Relaxed structures from a DFT study of these cases:
- an O vacancy with added 2 H near the interface of amorphous HfO2 on amorphous InGaZnO4
- an O vacancy near the interface of amorphous HfO2 on amorphous InGaZnO4

They can include metastable forms and reference structures, such as a clean host or a free molecule. Learned potentials proposed many of the starting structures, and made any amorphous part.

A periodic cell (Ga20H2Hf40In20O159Zn20, charge +4), relaxed in r2SCAN:
261
Lattice="11 0 0 0 11 0 0 0 26.3517" pbc="T T T"
O 7.908 1.022 0.001
O 6.009 8.5 0.13
In 1.634 9.395 0.285
O 5.034 0.236 0.489
O 4.368 5.749 0.451
O 3.36 8.34 0.689
In 9.512 2.19 0.822
Ga 0.877 4.393 0.763
O 10.378 5.68 0.909
Zn 5.093 2.141 0.996
O 0.106 8.057 1.23
O 7.736 9.783 1.482
Zn 6.938 7.639 1.635
O 7.123 5.54 1.725
Zn 7.197 0.678 1.806
In 4.709 9.683 1.78
In 1.913 1.075 1.942
In 9.721 9.618 1.986
O 0.779 10.345 2.042
O 0.835 2.929 2.112
O 1.779 5.459 2.072
In 3.59 6.677 2.135
O 6.597 2.602 2.175
Ga 8.96 5.608 2.161
O 3.633 2.213 2.352
O 8.679 7.488 2.515
O 9.209 3.779 2.619
Ga 0.621 6.888 2.599
O 9.214 0.995 2.675
O 5.248 7.884 2.8
Zn 2.856 3.879 2.889
Zn 6.044 4.318 2.881
O 5.896 0.024 3.098
O 3.218 10.52 3.109
O 2.007 7.877 3.284
O 4.376 5.044 3.514
Zn 8.029 2.497 3.586
O 10.402 6.028 3.737
Zn 4.329 1.023 3.843
In 10.96 3.972 3.799
Ga 1.67 9.658 3.842
O 10.254 9.394 4.12
O 1.182 0.621 4.34
In 8.974 7.66 4.631
Ga 6.835 10.583 4.574
In 10.112 0.495 4.651
O 1.867 3.947 4.701
O 6.788 3.404 4.806
In 5.608 7.512 4.771
O 7.213 8.883 4.951
O 7.28 6.281 5.115
O 8.065 0.838 5.203
O 3.941 2.459 5.38
O 10.397 2.692 5.36
O 3.733 6.774 5.477
O 5.407 0.178 5.621
In 1.908 2.026 5.634
In 3.693 4.686 5.617
O 1.778 9.243 5.773
Zn 5.739 2.154 5.983
Ga 7.182 4.695 6.006
Ga 2.974 8.07 6.521
O 9.806 7.554 6.555
Zn 10.988 9.102 6.663
O 10.017 10.896 6.835
O 5.549 4.88 6.941
O 4.923 8.486 6.866
Ga 8.286 0.821 7.106
Ga 10.458 3.317 7.112
Ga 5.398 10.222 7.153
O 8.543 4.565 7.258
O 1.06 2.129 7.542
Zn 5.877 6.826 7.508
O 6.777 2.016 7.576
O 2.999 4.545 7.697
O 0.029 4.976 7.667
Ga 9.479 6.186 7.725
O 7.16 10.401 7.838
O 4.181 0.229 8.061
O 9.402 2.094 8.081
O 2.331 7.677 8.205
O 7.588 6.939 8.404
Zn 1.622 5.787 8.514
In 0.043 0.582 8.721
Ga 4.678 4.463 8.716
O 0.233 9.347 8.675
Zn 2.295 2.978 8.771
H 3.596 10.964 8.79
In 7.857 3.294 8.968
O 4.716 6.401 9.04
H 3.915 6.965 8.968
In 7.676 8.867 9.062
Zn 5.543 1.346 9.18
O 4.167 2.761 9.338
O 10.105 6.646 9.482
Ga 2.016 9.131 9.541
O 6.272 4.488 9.818
O 1.892 10.988 9.892
Ga 10.527 8.352 10.062
O 7.105 1.77 10.301
O 2.276 5.55 10.388
O 3.513 8.536 10.471
O 10.141 0.885 10.574
O 1.546 2.662 10.572
In 6.336 6.473 10.626
O 6.276 8.627 10.552
O 9.006 9.217 10.606
O 4.826 0.332 10.786
O 8.832 3.892 10.756
Ga 9.586 5.575 10.918
O 1.084 8.179 11.021
In 3.339 1.67 11.227
Ga 4.844 9.578 11.242
In 8.298 0.425 11.372
Ga 2.932 6.976 11.366
Ga 1.758 4.189 11.619
O 8.192 6.518 11.642
Zn 0.695 0.381 11.695
Zn 6.857 3.184 11.701
O 10.987 4.937 11.897
O 4.674 6.465 11.914
O 3.56 3.617 12.129
In 9.795 3.051 12.496
O 10.792 9.772 12.64
In 8.74 8.463 12.726
O 7.957 1.961 12.899
Ga 4.552 4.923 12.875
O 2.438 0.768 12.975
Ga 0.919 8.33 13.019
O 4.524 9.414 13.013
O 7.712 10.343 13.03
O 6.298 4.358 13.107
O 2.17 6.779 13.115
O 10.856 1.495 13.235
O 10.438 7.252 13.316
O 1.332 3.799 13.539
Zn 7.743 5.702 13.733
O 9.42 4.495 13.979
O 7.411 7.566 13.957
Zn 5.862 8.527 13.967
Hf 0.247 5.543 14.082
Zn 3.275 10.31 14.125
Zn 10.292 10.782 14.117
Hf 1.562 2.011 14.451
O 1.868 8.81 14.611
Hf 7.376 0.887 14.663
O 4.284 5.426 14.659
O 5.668 2.163 15.151
Hf 3.115 7.167 15.187
O 8.918 10.832 15.429
O 0.664 0.228 15.506
Hf 5.624 4.147 15.487
O 4.814 8.153 15.549
O 7.331 5.07 15.629
O 1.681 5.744 15.628
O 8.485 2.308 15.7
O 6.046 10.706 15.729
O 2.981 2.552 15.814
O 0.235 2.705 15.875
O 10.234 5.908 15.853
O 3.22 10.731 15.989
Hf 9.151 4.226 16.192
Hf 4.546 1.112 16.6
Hf 10.013 1.148 16.589
Hf 1.321 9.663 16.719
O 7.593 7.752 16.942
O 2.457 7.816 17.053
O 10.831 8.178 17.088
Hf 6.06 9.049 17.053
O 5.384 4.327 17.398
Hf 0.634 6.33 17.358
Hf 1.778 3.23 17.467
O 10.892 4.244 17.615
O 10.367 10.532 17.785
O 5.933 1.501 18.035
O 8.317 4.576 17.972
O 5.21 7.491 18.119
Hf 9.057 8.634 18.131
Hf 6.803 6.073 18.211
O 9.323 1.903 18.316
O 3.482 2.194 18.261
O 7.562 10.023 18.314
O 2.159 10.211 18.371
O 2.118 5.078 18.457
O 4.894 10.098 18.451
O 0.999 1.859 18.62
Hf 3.563 8.495 19.033
Hf 5.233 3.202 19.19
Hf 9.852 3.708 19.3
O 10.63 6.109 19.273
O 8.173 7.132 19.281
Hf 6.326 0.262 19.706
Hf 9.875 0.36 19.664
Hf 2.605 0.783 19.708
O 1.715 7.732 19.661
O 5.88 5.25 19.774
O 10.034 9.034 19.916
O 6.859 2.481 20.201
Hf 1.426 5.73 20.31
O 4.59 1.272 20.38
O 8.686 4.711 20.552
O 3.031 9.899 20.616
O 8.178 0.034 20.695
O 0.629 0.143 20.663
O 0.454 4.011 20.691
O 4.282 7.604 20.7
O 9.777 2.131 20.774
O 4.144 3.826 20.789
Hf 9.304 6.608 20.944
Hf 0.848 9.074 21.031
O 2.296 1.997 21.36
O 6.02 9.94 21.432
Hf 4.685 5.716 21.595
O 0.2 7.011 21.715
Hf 7.518 3.561 21.761
Hf 0.429 2.255 21.905
O 7.975 7.802 21.865
O 2.554 5.9 21.96
Hf 4.124 2.332 22.327
O 6.521 5.213 22.327
Hf 4.218 9.224 22.27
Hf 7.933 9.76 22.315
O 10.127 9.555 22.533
O 2.114 8.661 22.606
O 4.041 0.237 22.838
O 6.15 2.413 22.885
O 8.978 5.619 22.871
O 5.098 7.39 23.119
O 4.159 4.288 23.216
O 8.69 2.918 23.285
Hf 1.563 6.928 23.424
O 0.645 0.838 23.481
O 0.405 3.417 23.555
Hf 7.268 6.727 23.572
O 8.511 0.109 23.934
O 7.241 8.765 24.063
O 3.239 2.132 24.318
Hf 10.407 10.424 24.325
Hf 9.698 4.434 24.368
O 3.965 9.282 24.513
O 6.112 0.302 24.611
Hf 7.275 2.006 24.572
O 0.121 6.029 24.605
O 2.978 6.335 24.702
Hf 4.11 0.253 24.875
O 5.922 5.878 24.931
O 0.646 8.65 24.913
Hf 1.206 2.084 25.038
Hf 3.988 4.378 25.172
O 8.528 6.375 25.262
Hf 4.589 7.447 25.299
O 5.564 3.113 25.716
O 8.257 3.595 25.672
Hf 7.338 9.982 25.715
Hf 10.188 7.31 25.849
O 9.316 9.238 25.798
O 10.781 0.816 25.942
O 10.775 3.385 25.981
O 2.282 3.705 26.092
O 2.351 0.417 26.181
Zn 6.834 4.81 26.288

A periodic cell (Ga20H2Hf40In20O159Zn20, charge +3, net moment 1 μB), relaxed in r2SCAN:
261
Lattice="11 0 0 0 11 0 0 0 26.3517" pbc="T T T"
O 7.89 1.019 0.024
O 6.007 8.477 0.124
In 1.626 9.377 0.289
O 4.35 5.747 0.448
O 5.044 0.202 0.506
O 3.361 8.336 0.691
In 9.499 2.179 0.845
Ga 0.85 4.381 0.754
O 10.351 5.662 0.894
Zn 5.078 2.119 0.995
O 0.098 8.032 1.219
O 7.696 9.782 1.502
Zn 6.924 7.638 1.649
O 7.112 5.538 1.724
In 4.685 9.68 1.825
Zn 7.171 0.656 1.86
In 1.871 1.06 1.948
In 9.691 9.59 1.985
O 0.74 10.33 2.015
O 0.779 2.906 2.089
O 1.766 5.44 2.056
O 6.578 2.579 2.174
Ga 8.946 5.607 2.167
In 3.585 6.667 2.15
O 3.598 2.2 2.328
O 8.678 7.491 2.508
O 9.18 3.773 2.618
Ga 0.614 6.869 2.59
O 9.172 0.991 2.715
O 5.244 7.877 2.809
Zn 2.84 3.869 2.868
Zn 6.043 4.298 2.869
O 3.172 10.525 3.109
O 5.854 0.028 3.191
O 1.995 7.874 3.247
O 4.371 5.003 3.481
Zn 8.011 2.481 3.598
O 10.392 6.013 3.725
In 10.934 3.949 3.797
Ga 1.616 9.643 3.838
Zn 4.278 1.041 3.854
O 10.261 9.381 4.105
O 1.122 0.605 4.325
In 8.996 7.656 4.645
In 10.056 0.459 4.7
O 1.855 3.929 4.674
Ga 6.757 10.565 4.689
O 6.775 3.358 4.822
In 5.633 7.473 4.781
O 7.227 8.866 4.955
O 7.325 6.239 5.063
O 8.015 0.805 5.284
O 3.919 2.423 5.387
O 10.379 2.673 5.365
O 3.699 6.742 5.366
In 1.856 2.014 5.616
In 3.693 4.667 5.597
O 1.762 9.201 5.733
O 5.335 0.143 5.78
Zn 5.721 2.135 6.029
Ga 7.213 4.672 5.987
Ga 2.975 8.018 6.453
O 9.847 7.561 6.569
Zn 0.029 9.109 6.718
O 4.977 8.372 6.797
O 5.576 4.865 6.917
O 9.964 10.848 6.913
Ga 10.419 3.322 7.114
Ga 8.247 0.777 7.184
O 8.584 4.545 7.235
Ga 5.303 10.11 7.265
O 1.044 2.111 7.541
Zn 5.96 6.794 7.537
O 6.764 2.018 7.636
O 3.017 4.577 7.684
O 0.049 4.962 7.686
Ga 9.523 6.194 7.75
O 7.032 10.417 7.995
O 9.391 2.083 8.109
O 3.61 10.391 8.08
O 2.4 7.665 8.156
H 3.445 0.314 8.324
O 7.679 6.889 8.431
Zn 1.635 5.846 8.514
Zn 2.249 3.074 8.726
Ga 4.7 4.412 8.677
O 0.471 9.441 8.686
In 0.028 0.643 8.806
H 3.964 6.93 8.941
In 7.889 3.339 8.997
O 4.765 6.369 9.034
O 4.167 2.608 9.112
In 7.811 8.839 9.089
Zn 5.692 1.351 9.232
Ga 2.348 9.38 9.3
O 10.254 6.709 9.482
O 6.247 4.447 9.829
O 1.866 0.097 10.085
Ga 10.774 8.407 10.065
O 7.176 1.819 10.379
O 2.314 5.601 10.373
O 3.59 8.57 10.409
O 1.554 2.754 10.507
O 4.844 0.303 10.623
In 6.349 6.45 10.646
O 6.4 8.607 10.597
O 9.189 9.225 10.593
O 10.149 1 10.675
O 8.914 3.952 10.722
Ga 9.684 5.628 10.904
In 3.283 1.603 11.112
O 1.212 8.191 11.163
Ga 4.934 9.572 11.192
Ga 2.896 7.068 11.343
In 8.322 0.403 11.407
Ga 1.837 4.227 11.588
O 8.246 6.516 11.619
Zn 0.701 0.306 11.753
Zn 6.876 3.162 11.777
O 0.056 4.947 11.904
O 4.662 6.513 11.914
O 3.651 3.606 11.994
In 9.873 3.02 12.406
In 8.798 8.451 12.694
O 10.792 9.761 12.71
Ga 4.55 4.938 12.829
O 8.024 1.962 12.94
O 2.537 0.79 12.989
O 4.62 9.485 12.972
O 6.31 4.393 13.099
Ga 0.945 8.318 13.068
O 7.762 10.335 13.073
O 2.212 6.742 13.168
O 10.929 1.504 13.264
O 10.474 7.226 13.355
O 1.455 3.804 13.511
Zn 7.82 5.695 13.693
O 7.459 7.555 13.929
Zn 5.899 8.497 13.914
O 9.486 4.457 13.954
Hf 0.308 5.515 14.071
Zn 3.35 10.31 14.117
Zn 10.328 10.809 14.164
Hf 1.642 2.025 14.426
O 4.3 5.405 14.633
O 1.925 8.812 14.626
Hf 7.443 0.884 14.692
O 5.734 2.168 15.143
Hf 3.146 7.133 15.182
O 0.723 0.23 15.532
Hf 5.655 4.15 15.457
O 4.846 8.149 15.509
O 8.975 10.845 15.489
O 7.366 5.069 15.593
O 8.56 2.311 15.729
O 1.725 5.703 15.661
O 3.059 2.569 15.809
O 10.277 5.905 15.844
O 6.089 10.719 15.751
O 0.326 2.718 15.866
O 3.283 10.73 15.989
Hf 9.172 4.24 16.167
Hf 4.584 1.131 16.581
Hf 10.095 1.172 16.629
Hf 1.36 9.65 16.708
O 7.608 7.753 16.934
Hf 6.073 9.044 17.038
O 2.484 7.802 17.057
O 10.857 8.18 17.084
Hf 1.808 3.238 17.444
O 5.422 4.32 17.379
Hf 0.652 6.326 17.353
O 10.9 4.228 17.618
O 10.387 10.528 17.812
O 5.945 1.494 18.045
O 8.33 4.581 17.957
O 5.215 7.476 18.095
Hf 9.074 8.636 18.123
Hf 6.81 6.067 18.205
O 9.328 1.891 18.342
O 3.499 2.202 18.265
O 7.581 10.017 18.321
O 2.197 10.199 18.362
O 2.127 5.078 18.468
O 4.926 10.065 18.478
O 1.017 1.831 18.556
Hf 3.574 8.481 19.024
Hf 5.246 3.202 19.185
Hf 9.845 3.706 19.293
O 10.631 6.107 19.268
O 8.173 7.134 19.276
Hf 6.321 0.244 19.708
Hf 9.858 0.347 19.678
Hf 2.609 0.778 19.694
O 1.717 7.729 19.663
O 5.875 5.252 19.764
O 10.03 9.013 19.926
O 6.863 2.487 20.209
Hf 1.419 5.724 20.307
O 4.593 1.258 20.382
O 8.68 4.712 20.544
O 0.63 0.136 20.649
O 3.027 9.892 20.618
O 8.165 0.027 20.711
O 0.455 3.999 20.679
O 4.283 7.592 20.695
O 9.776 2.125 20.786
O 4.154 3.816 20.789
Hf 9.298 6.611 20.937
Hf 0.854 9.069 21.026
O 2.296 1.99 21.35
O 6.012 9.928 21.444
Hf 4.678 5.707 21.592
O 0.193 7.007 21.715
Hf 7.525 3.56 21.769
Hf 0.43 2.252 21.906
O 7.969 7.796 21.87
O 2.548 5.892 21.958
Hf 4.124 2.322 22.326
O 6.511 5.206 22.324
Hf 4.212 9.216 22.272
Hf 7.925 9.753 22.33
O 10.111 9.559 22.54
O 2.107 8.653 22.608
O 4.033 0.229 22.845
O 6.15 2.409 22.89
O 8.963 5.602 22.864
O 5.093 7.383 23.119
O 4.148 4.278 23.215
O 8.691 2.903 23.293
Hf 1.552 6.919 23.423
O 0.632 0.83 23.481
O 0.403 3.414 23.552
Hf 7.254 6.721 23.572
O 8.497 0.108 23.949
O 7.236 8.762 24.072
O 3.229 2.122 24.316
Hf 10.392 10.421 24.338
Hf 9.683 4.428 24.372
O 3.957 9.273 24.513
O 6.097 0.301 24.621
Hf 7.272 1.998 24.583
O 0.108 6.025 24.602
O 2.966 6.328 24.697
Hf 4.097 0.242 24.882
O 5.906 5.864 24.928
O 0.626 8.647 24.912
Hf 1.194 2.075 25.038
Hf 3.974 4.372 25.172
O 8.514 6.367 25.252
Hf 4.58 7.439 25.31
O 5.543 3.103 25.722
O 8.235 3.595 25.668
Hf 7.311 9.981 25.734
Hf 10.171 7.304 25.847
O 9.297 9.237 25.823
O 10.769 0.811 25.943
O 10.751 3.369 25.971
O 2.261 3.701 26.083
O 2.343 0.406 26.179
Zn 6.816 4.806 26.291

A periodic cell (Ga20H2Hf40In20O159Zn20, charge +4), relaxed in r2SCAN:
261
Lattice="11 0 0 0 11 0 0 0 26.3517" pbc="T T T"
O 7.888 1.025 0.028
O 6.006 8.491 0.132
In 1.626 9.387 0.287
O 5.055 0.213 0.51
O 4.358 5.753 0.459
O 3.361 8.348 0.697
In 9.499 2.187 0.831
Ga 0.86 4.394 0.753
O 10.368 5.68 0.908
Zn 5.081 2.13 0.977
O 0.099 8.049 1.224
O 7.699 9.788 1.515
Zn 6.93 7.649 1.644
O 7.12 5.549 1.709
In 4.691 9.688 1.821
Zn 7.166 0.663 1.856
In 1.882 1.071 1.924
In 9.698 9.6 1.982
O 0.748 10.344 2.029
O 0.799 2.919 2.099
O 1.771 5.45 2.063
In 3.583 6.682 2.146
O 6.571 2.592 2.173
Ga 8.951 5.616 2.162
O 3.605 2.214 2.319
O 8.679 7.492 2.517
O 9.188 3.789 2.62
Ga 0.615 6.88 2.588
O 9.168 1.013 2.723
Zn 6.026 4.317 2.811
O 5.246 7.884 2.812
Zn 2.841 3.881 2.854
O 3.182 10.545 3.109
O 5.861 0.042 3.201
O 1.998 7.883 3.252
O 4.38 5.006 3.487
Zn 8.009 2.504 3.578
O 10.403 6.023 3.736
Zn 4.292 1.067 3.833
In 10.945 3.962 3.792
Ga 1.635 9.656 3.836
O 10.253 9.39 4.113
O 1.124 0.592 4.355
In 9.001 7.656 4.642
In 10.057 0.467 4.69
O 1.869 3.933 4.677
Ga 6.769 10.556 4.685
O 6.792 3.322 4.848
In 5.643 7.461 4.773
O 7.228 8.856 4.96
O 7.327 6.229 5.076
O 8.032 0.776 5.305
O 3.929 2.405 5.392
O 10.396 2.676 5.36
O 3.718 6.733 5.371
In 1.861 2.022 5.606
In 3.71 4.654 5.59
O 1.787 9.2 5.735
O 5.365 0.125 5.802
Zn 5.736 2.108 6.036
Ga 7.221 4.655 5.985
Ga 2.99 8.008 6.45
O 9.868 7.553 6.556
Zn 0.046 9.1 6.698
O 5.003 8.347 6.805
O 5.582 4.842 6.917
O 9.976 10.833 6.934
Ga 10.424 3.312 7.109
Ga 8.259 0.752 7.192
O 8.589 4.531 7.238
Ga 5.343 10.078 7.268
O 1.055 2.105 7.531
Zn 5.96 6.76 7.535
O 6.768 1.972 7.657
O 3.025 4.563 7.677
O 0.055 4.952 7.68
Ga 9.532 6.186 7.732
O 7.072 10.363 8.004
O 9.398 2.073 8.1
O 3.666 10.364 8.1
O 2.418 7.65 8.151
H 3.498 0.283 8.354
O 7.695 6.885 8.372
Zn 1.643 5.834 8.506
Zn 2.251 3.069 8.727
Ga 4.704 4.398 8.676
O 0.488 9.419 8.673
In 0.051 0.625 8.785
In 7.901 3.316 9
O 4.776 6.352 9.044
H 3.977 6.916 8.957
O 4.17 2.602 9.116
In 7.793 8.782 9.113
Zn 5.693 1.355 9.257
Ga 2.359 9.364 9.289
O 10.246 6.709 9.465
O 6.258 4.433 9.816
O 1.877 0.088 10.057
Ga 10.776 8.402 10.052
O 7.193 1.801 10.384
O 2.302 5.587 10.367
O 3.574 8.555 10.421
O 1.548 2.744 10.499
O 4.838 0.294 10.625
O 10.166 0.961 10.637
O 6.369 8.578 10.588
O 9.186 9.231 10.552
O 8.915 3.946 10.723
In 6.317 6.415 10.694
Ga 9.679 5.628 10.891
In 3.275 1.595 11.117
O 1.193 8.179 11.166
Ga 4.918 9.561 11.197
In 8.359 0.413 11.424
Ga 2.867 7.053 11.35
Ga 1.819 4.216 11.588
O 8.243 6.54 11.573
Zn 0.704 0.302 11.746
Zn 6.884 3.155 11.777
O 0.046 4.955 11.9
O 4.626 6.498 11.928
O 3.633 3.593 11.999
In 9.869 3.045 12.438
In 8.789 8.447 12.688
O 10.764 9.755 12.695
Ga 4.529 4.92 12.846
O 8.023 1.965 12.943
O 2.506 0.775 12.973
O 4.614 9.492 12.975
O 7.756 10.326 13.05
O 6.306 4.412 13.063
Ga 0.922 8.316 13.071
O 10.907 1.494 13.245
O 2.184 6.727 13.171
O 10.451 7.224 13.355
O 1.421 3.789 13.505
Zn 7.808 5.689 13.72
O 7.434 7.544 13.896
Zn 5.886 8.505 13.931
O 9.47 4.473 13.959
Hf 0.304 5.52 14.079
Zn 3.334 10.306 14.115
Zn 10.309 10.802 14.158
Hf 1.619 2.01 14.434
O 4.291 5.397 14.641
O 1.912 8.81 14.616
Hf 7.424 0.891 14.696
O 5.717 2.171 15.146
Hf 3.134 7.134 15.186
O 0.704 0.23 15.521
Hf 5.642 4.149 15.48
O 4.835 8.146 15.514
O 8.955 10.843 15.48
O 7.355 5.063 15.6
O 8.537 2.312 15.73
O 1.717 5.7 15.664
O 6.074 10.716 15.742
O 3.037 2.561 15.805
O 10.269 5.905 15.847
O 0.298 2.719 15.859
O 3.261 10.73 15.983
Hf 9.17 4.238 16.18
Hf 4.569 1.123 16.588
Hf 10.074 1.17 16.625
Hf 1.348 9.653 16.712
O 7.603 7.755 16.933
Hf 6.069 9.047 17.042
O 2.474 7.806 17.053
O 10.849 8.181 17.085
Hf 1.799 3.24 17.447
O 5.405 4.331 17.391
Hf 0.646 6.328 17.361
O 10.896 4.231 17.62
O 10.379 10.53 17.806
O 5.939 1.5 18.039
O 8.325 4.586 17.963
O 5.213 7.484 18.102
Hf 9.068 8.64 18.124
Hf 6.808 6.074 18.216
O 9.325 1.899 18.338
O 3.492 2.203 18.261
O 7.57 10.02 18.318
O 2.184 10.202 18.364
O 2.124 5.078 18.469
O 4.912 10.081 18.465
O 1.011 1.836 18.561
Hf 3.57 8.488 19.027
Hf 5.237 3.203 19.188
Hf 9.846 3.713 19.301
O 10.63 6.106 19.273
O 8.173 7.14 19.278
Hf 6.32 0.253 19.705
Hf 9.861 0.354 19.677
Hf 2.605 0.782 19.695
O 1.716 7.731 19.661
O 5.879 5.253 19.774
O 10.031 9.018 19.926
O 6.859 2.486 20.204
Hf 1.422 5.726 20.31
O 4.589 1.267 20.38
O 8.683 4.72 20.555
O 3.026 9.897 20.616
O 8.166 0.032 20.706
O 0.628 0.141 20.654
O 0.455 4.003 20.685
O 4.283 7.599 20.698
O 9.776 2.13 20.783
O 4.15 3.823 20.791
Hf 9.3 6.623 20.942
Hf 0.854 9.072 21.025
O 2.295 1.993 21.352
O 6.011 9.939 21.442
Hf 4.68 5.714 21.595
O 0.196 7.014 21.717
Hf 7.514 3.566 21.762
Hf 0.429 2.254 21.904
O 7.963 7.808 21.868
O 2.55 5.899 21.962
Hf 4.121 2.329 22.326
O 6.514 5.215 22.331
Hf 4.212 9.223 22.27
Hf 7.923 9.763 22.328
O 10.107 9.566 22.544
O 2.107 8.661 22.609
O 4.032 0.236 22.845
O 6.149 2.412 22.89
O 8.971 5.629 22.874
O 5.095 7.395 23.121
O 4.151 4.286 23.217
O 8.689 2.92 23.283
Hf 1.556 6.927 23.424
O 0.632 0.837 23.486
O 0.404 3.42 23.553
Hf 7.258 6.733 23.572
O 8.499 0.123 23.952
O 7.243 8.771 24.078
O 3.23 2.13 24.319
Hf 10.393 10.43 24.337
Hf 9.691 4.435 24.363
O 3.957 9.282 24.516
O 6.1 0.306 24.621
Hf 7.277 2.001 24.573
O 0.112 6.033 24.608
O 2.969 6.337 24.705
Hf 4.102 0.249 24.877
O 5.905 5.876 24.928
O 0.626 8.657 24.914
Hf 1.198 2.088 25.036
Hf 3.982 4.382 25.172
O 8.513 6.373 25.267
Hf 4.58 7.45 25.308
O 5.553 3.115 25.715
O 8.249 3.592 25.668
Hf 7.314 9.989 25.737
Hf 10.173 7.313 25.848
O 9.3 9.251 25.833
O 10.777 0.824 25.953
O 10.76 3.385 25.976
O 2.272 3.707 26.091
O 2.349 0.411 26.182
Zn 6.841 4.822 26.268
